Relaxed point defects in Ba3ZrPtSe2S4 (Cc)

Each is one defect in a periodic cell, named by the atoms that it adds and removes. Nearby atoms may have rearranged, and its site needn't be the most stable one. Unless it was free, the lattice is the bulk crystal's, which may come from another functional.

Na in place of one Ba atom (Ba17NaPt6S24Se12Zr6, charge -1), relaxed in r2SCAN:
66
Lattice="0 12.3168 0 6.7782 6.1584 -8.5156 -10.7935 0 -8.5102" pbc="T T T"
Pt -3.616 15.954 -15.7
S -1.542 8.217 -14.749
Na -4.279 7.64 -14.492
Ba -2.27 11.503 -13.901
S -2.862 17.289 -13.875
S -5.042 10.17 -13.064
S 0.79 16.378 -13.025
Zr -1.678 15.406 -12.643
S -3.746 14.04 -12.29
Ba -0.962 6.957 -11.895
Se -5.956 7.136 -11.924
Se -0.1 13.292 -11.943
Ba -6.703 13.076 -11.838
Pt -4.084 8.683 -11.436
Pt 1.786 14.851 -11.446
Se -7.899 3.915 -11.128
Se -2.059 10.069 -11.053
Ba -4.71 4.491 -10.577
S 4.174 10.245 -10.458
Ba 1.155 10.706 -10.54
S -1.665 4.106 -10.421
S -7.523 10.251 -10.432
S -9.147 13.456 -9.806
Ba 3.185 6.925 -9.608
Ba -8.483 6.953 -9.621
S -3.32 7.307 -9.629
Ba -2.763 13.023 -9.587
S 2.595 13.521 -9.632
S 6.246 14.442 -8.807
S -5.602 2.053 -8.708
S 0.33 8.228 -8.724
Zr -8.175 3.048 -8.453
Zr -2.16 9.209 -8.384
Zr 3.848 15.429 -8.365
S -10.063 4.59 -8.212
S 1.709 4.413 -8.056
S -4.248 10.55 -8.05
Se -6.468 5.089 -7.678
Se -0.587 11.321 -7.661
Se 5.365 17.586 -7.673
Ba -1.283 5.391 -7.56
Ba 4.558 11.464 -7.563
Ba -7.278 11.575 -7.561
Pt -4.559 3.594 -7.19
Pt 1.313 9.77 -7.161
Se -2.519 2.234 -6.833
Se -8.394 8.39 -6.793
Se 3.361 8.417 -6.818
Ba -5.186 7.762 -6.367
Ba 0.743 13.974 -6.419
S 3.791 14.348 -6.186
S -2.15 8.227 -6.148
S -3.748 5.02 -5.447
Ba 2.709 5.479 -5.363
S 2.107 11.169 -5.39
Ba -3.204 11.593 -5.344
S -0.149 4.122 -4.557
Zr -2.632 3.114 -4.189
Zr 3.296 9.255 -4.168
S -4.714 1.774 -3.81
S 1.198 7.92 -3.812
Se -1.033 13.338 -3.506
Ba -1.767 6.933 -3.274
Pt 0.862 2.565 -3.023
Se -2.98 10.083 -2.554
Ba 0.241 10.712 -2.155

Na in place of one Ba atom (Ba17NaPt6S24Se12Zr6, charge +1), loosely relaxed in r2SCAN:
66
Lattice="0 12.3168 0 6.7782 6.1584 -8.5156 -10.7935 0 -8.5102" pbc="T T T"
Pt -3.706 15.864 -15.736
Ba -4.193 7.764 -14.851
S -1.165 8.16 -14.688
S -2.936 17.222 -13.956
Ba -2.177 11.473 -13.84
S -4.986 10.197 -12.962
S 0.725 16.377 -13.013
Zr -7.467 9.245 -12.683
Zr -1.74 15.331 -12.678
S -3.772 13.947 -12.368
Se -5.941 7.116 -11.992
S 2.231 7.884 -12.032
Se -0.1 13.278 -11.954
Ba -6.76 13.098 -11.846
Ba -0.636 6.77 -11.605
Pt -4.034 8.628 -11.416
Pt 1.726 14.894 -11.391
Se -7.946 3.931 -11.162
Se -1.988 9.966 -11.016
Se 3.616 16.372 -10.821
Ba -4.752 4.45 -10.703
Ba 1.285 10.695 -10.612
S -7.501 10.217 -10.431
S -1.744 16.234 -10.409
S -9.176 1.182 -9.731
Ba -8.459 6.837 -9.674
Na 3.556 7.13 -9.696
S -3.28 7.192 -9.667
Ba -2.716 13.009 -9.607
S 2.492 13.629 -9.531
S -5.536 2.015 -8.815
S 6.292 14.201 -8.781
S 1.003 6.383 -8.62
S 0.4 8.366 -8.614
Zr -7.973 3.012 -8.405
Zr -2.324 9.178 -8.412
Zr 4.161 15.261 -8.427
S -10.033 4.359 -8.038
S -4.292 10.531 -8.006
Se 5.268 17.526 -7.786
Se -6.419 5.129 -7.743
Se -0.606 11.168 -7.656
Ba -7.242 11.508 -7.558
Ba -1.717 5.219 -7.523
Ba 4.602 11.475 -7.537
Pt -4.64 3.511 -7.159
Pt 1.409 9.79 -7.096
Se 3.442 8.436 -6.88
Se -8.444 8.355 -6.845
Se -2.636 2.117 -6.739
Ba 0.647 13.767 -6.383
Ba -5.229 7.73 -6.288
S -2.194 8.117 -6.201
S 3.55 14.618 -6.195
Ba 2.563 5.513 -5.546
S 2.22 11.224 -5.363
S -3.927 4.866 -5.299
Ba -3.26 11.553 -5.227
S -0.1 4.029 -4.705
Zr -2.552 3.052 -4.065
S 1.199 7.945 -3.832
Se -0.994 13.262 -3.485
Ba -1.808 6.974 -3.363
Pt 0.852 2.54 -3.036
Ba 0.296 10.705 -2.164
S -2.428 4.264 -1.949

Na in place of one Ba atom (Ba17NaPt6S24Se12Zr6, charge +3), loosely relaxed in r2SCAN:
66
Lattice="0 12.3168 0 6.7782 6.1584 -8.5156 -10.7935 0 -8.5102" pbc="T T T"
Pt -3.71 15.87 -15.717
Ba -4.171 7.765 -14.854
S -1.14 8.153 -14.688
S -2.942 17.225 -13.932
Ba -2.167 11.478 -13.841
S 0.729 16.367 -13.016
S -4.971 10.199 -12.943
Zr -7.461 9.242 -12.659
Zr -1.735 15.321 -12.684
S -3.763 13.934 -12.37
Se -5.939 7.136 -11.985
S 2.235 7.887 -11.973
Se -0.09 13.279 -11.948
Ba -6.738 13.078 -11.847
Ba -0.672 6.748 -11.678
Pt -4.022 8.626 -11.409
Pt 1.724 14.905 -11.382
Se -7.948 3.905 -11.178
Se -1.957 9.943 -11.03
Ba -4.741 4.44 -10.778
Se 3.587 16.405 -10.792
Ba 1.283 10.718 -10.595
S -7.511 10.24 -10.441
S -1.733 16.226 -10.414
S -9.183 1.195 -9.736
Ba -8.472 6.839 -9.667
S -3.286 7.17 -9.69
Na 3.647 7.161 -9.678
Ba -2.699 13.016 -9.612
S 2.49 13.639 -9.526
S -5.525 2.026 -8.813
S 6.289 14.221 -8.775
S 1.038 6.378 -8.58
S 0.382 8.294 -8.469
Zr -2.394 9.19 -8.467
Zr -7.971 3.002 -8.398
Zr 4.149 15.266 -8.405
S -10.009 4.364 -8.045
S -4.319 10.534 -8.013
Se -6.401 5.13 -7.799
Se -0.609 11.125 -7.667
Se 5.258 17.525 -7.746
Ba -1.747 5.194 -7.55
Ba -7.271 11.493 -7.555
Ba 4.66 11.511 -7.538
Pt -4.649 3.516 -7.175
Pt 1.429 9.764 -7.111
Se 3.474 8.457 -6.883
Se -8.447 8.357 -6.847
Se -2.66 2.11 -6.725
Ba 0.632 13.781 -6.43
Ba -5.249 7.712 -6.283
S -2.187 8.09 -6.265
S 3.539 14.596 -6.172
Ba 2.572 5.52 -5.526
S 2.187 11.202 -5.41
S -3.959 4.851 -5.311
Ba -3.281 11.553 -5.215
S -0.115 4.042 -4.711
Zr -2.559 3.073 -4.051
S 1.207 7.955 -3.84
Se -0.976 13.284 -3.496
Ba -1.806 6.992 -3.375
Pt 0.834 2.571 -3.029
Ba 0.274 10.708 -2.129
S -2.427 4.29 -1.945

Na in place of one Ba atom (Ba17NaPt6S24Se12Zr6, atomic moments summing to 0.7 μB), loosely relaxed in r2SCAN:
66
Lattice="0 12.3168 0 6.7782 6.1584 -8.5156 -10.7935 0 -8.5102" pbc="T T T"
Pt -3.718 15.904 -15.776
Ba -4.179 7.755 -14.848
S -1.136 8.159 -14.696
Ba -2.18 11.518 -13.848
S -2.883 17.315 -13.782
S -4.985 10.196 -12.976
S 0.744 16.368 -12.989
Zr -1.752 15.387 -12.705
S -3.781 13.961 -12.39
Se -5.956 7.13 -11.99
S 2.226 7.863 -12.015
Ba -6.76 13.125 -11.853
Se -0.11 13.269 -11.935
Ba -0.68 6.725 -11.644
Pt -4.042 8.634 -11.421
Pt 1.727 14.868 -11.375
Se -7.955 3.956 -11.163
Se -1.987 9.961 -11.024
Se 3.641 16.335 -10.844
Ba -4.72 4.462 -10.743
Ba 1.286 10.699 -10.594
S -7.49 10.252 -10.456
S -1.721 16.169 -10.356
S -9.174 1.199 -9.737
Ba -8.464 6.866 -9.663
Na 3.542 7.036 -9.697
S -3.276 7.187 -9.682
Ba -2.711 13.023 -9.63
S 2.456 13.635 -9.485
S -5.535 2.019 -8.842
S 6.261 14.095 -8.805
S 1.003 6.356 -8.599
S 0.406 8.356 -8.617
Zr -7.96 3.026 -8.405
Zr -2.33 9.162 -8.414
Zr 4.221 15.258 -8.423
S -10.024 4.368 -8.038
S -4.291 10.519 -8.011
Se -6.401 5.136 -7.761
Se 5.207 17.592 -7.805
Se -0.629 11.165 -7.658
Ba 4.603 11.49 -7.554
Ba -1.725 5.198 -7.53
Ba -7.283 11.476 -7.547
Pt -4.643 3.499 -7.172
Pt 1.397 9.796 -7.105
Se -8.363 8.395 -6.859
Se 3.436 8.451 -6.894
Se -2.655 2.086 -6.729
Ba 0.651 13.776 -6.422
Ba -5.231 7.717 -6.25
S -2.186 8.104 -6.203
S 3.56 14.648 -6.181
Ba 2.565 5.543 -5.546
S 2.222 11.236 -5.383
S -3.929 4.836 -5.299
Ba -3.254 11.523 -5.218
S -0.107 4.028 -4.722
Zr 3.314 9.257 -4.188
Zr -2.558 3.021 -4.054
S 1.188 7.962 -3.83
Se -0.974 13.248 -3.5
Ba -1.828 6.996 -3.328
Pt 0.854 2.548 -3.048
Ba 0.283 10.687 -2.088
S -2.427 4.259 -1.955

Na in place of one Ba atom (Ba17NaPt6S24Se12Zr6, charge +2, atomic moments summing to 0.7 μB), loosely relaxed in r2SCAN:
66
Lattice="0 12.3168 0 6.7782 6.1584 -8.5156 -10.7935 0 -8.5102" pbc="T T T"
Pt -3.708 15.868 -15.716
Ba -4.174 7.772 -14.863
S -1.149 8.166 -14.689
S -2.941 17.229 -13.933
Ba -2.161 11.48 -13.845
S -4.974 10.205 -12.967
S 0.727 16.374 -13.017
Zr -7.441 9.237 -12.657
Zr -1.738 15.328 -12.682
S -3.763 13.94 -12.375
Se -5.927 7.128 -11.984
S 2.219 7.882 -11.96
Se -0.094 13.281 -11.947
Ba -6.752 13.107 -11.836
Ba -0.689 6.755 -11.697
Pt -4.023 8.638 -11.415
Pt 1.726 14.901 -11.385
Se -7.95 3.927 -11.166
Se -1.962 9.961 -11.024
Se 3.598 16.394 -10.798
Ba -4.754 4.439 -10.727
Ba 1.288 10.72 -10.611
S -7.506 10.245 -10.44
S -1.739 16.234 -10.411
S -9.188 1.201 -9.731
Ba -8.461 6.832 -9.671
Na 3.64 7.103 -9.697
S -3.281 7.182 -9.683
Ba -2.707 13.033 -9.61
S 2.494 13.634 -9.528
S -5.531 2.011 -8.824
S 6.299 14.216 -8.775
S 1.024 6.377 -8.605
S 0.384 8.296 -8.479
Zr -2.406 9.207 -8.462
Zr -7.955 3.016 -8.406
Zr 4.157 15.257 -8.413
S -10.011 4.365 -8.042
S -4.332 10.55 -8.017
Se -6.408 5.136 -7.766
Se -0.607 11.134 -7.679
Se 5.256 17.521 -7.746
Ba -7.275 11.51 -7.558
Ba -1.765 5.193 -7.531
Ba 4.661 11.494 -7.54
Pt -4.653 3.503 -7.163
Pt 1.426 9.759 -7.115
Se 3.466 8.437 -6.886
Se -8.438 8.363 -6.847
Se -2.659 2.103 -6.724
Ba 0.629 13.77 -6.408
Ba -5.238 7.714 -6.272
S -2.186 8.124 -6.256
S 3.544 14.588 -6.183
Ba 2.584 5.503 -5.498
S 2.202 11.192 -5.412
S -3.942 4.854 -5.299
Ba -3.278 11.559 -5.215
S -0.111 4.035 -4.718
Zr -2.563 3.053 -4.052
S 1.21 7.955 -3.837
Se -0.984 13.264 -3.504
Ba -1.806 6.981 -3.385
Pt 0.843 2.555 -3.044
Ba 0.284 10.713 -2.136
S -2.424 4.287 -1.95
